Relaxed crystal structures

Hf3Ta2Si3 (P63/mcm), relaxed in r2SCAN:
{"group": "P6_3/mcm", "cell": {"a": 7.746, "c": 5.33}, "sites": [["Ta", "4d", "1/3", "2/3", 0], ["Hf", "6g", 0.2529, 0, 0.25], ["Si", "6g", 0.6059, 0, 0.25]]}

Sc2Zr3Si3 (P63/mcm), relaxed in r2SCAN:
{"group": "P6_3/mcm", "cell": {"a": 7.926, "c": 5.619}, "sites": [["Sc", "4d", "1/3", "2/3", 0], ["Zr", "6g", 0.2502, 0, 0.25], ["Si", "6g", 0.6105, 0, 0.25]]}

Zr3Ti2Si3 (Pnma), relaxed in r2SCAN:
{"group": "Pnma", "cell": {"a": 10.169, "b": 8.101, "c": 6.996}, "sites": [["Zr", "8d", 0.0628, 0.0532, 0.6943], ["Zr", "4c", 0.2231, 0.25, 0.3287], ["Ti", "4c", 0.2895, 0.25, 0.8426], ["Ti", "4c", 0.5012, 0.25, 0.4707], ["Si", "8d", 0.329, 0.0085, 0.5659], ["Si", "4c", 0.466, 0.25, 0.0953]]}

Zr3Ti2Si3 (Fmm2), relaxed in r2SCAN:
{"group": "Fmm2", "cell": {"a": 9.522, "b": 9.562, "c": 12.535}, "sites": [["Ti", "8b", 0.25, 0.25, 0], ["Ti", "8d", 0.169, 0, 0.1384], ["Zr", "8d", 0.1702, 0, 0.8445], ["Zr", "8c", 0, 0.3311, 0.1413], ["Zr", "8c", 0, 0.3301, 0.8508], ["Si", "8b", 0.25, 0.25, 0.2389], ["Si", "8d", 0.3679, 0, -0.0034], ["Si", "8c", 0, 0.1258, -0.0017]]}
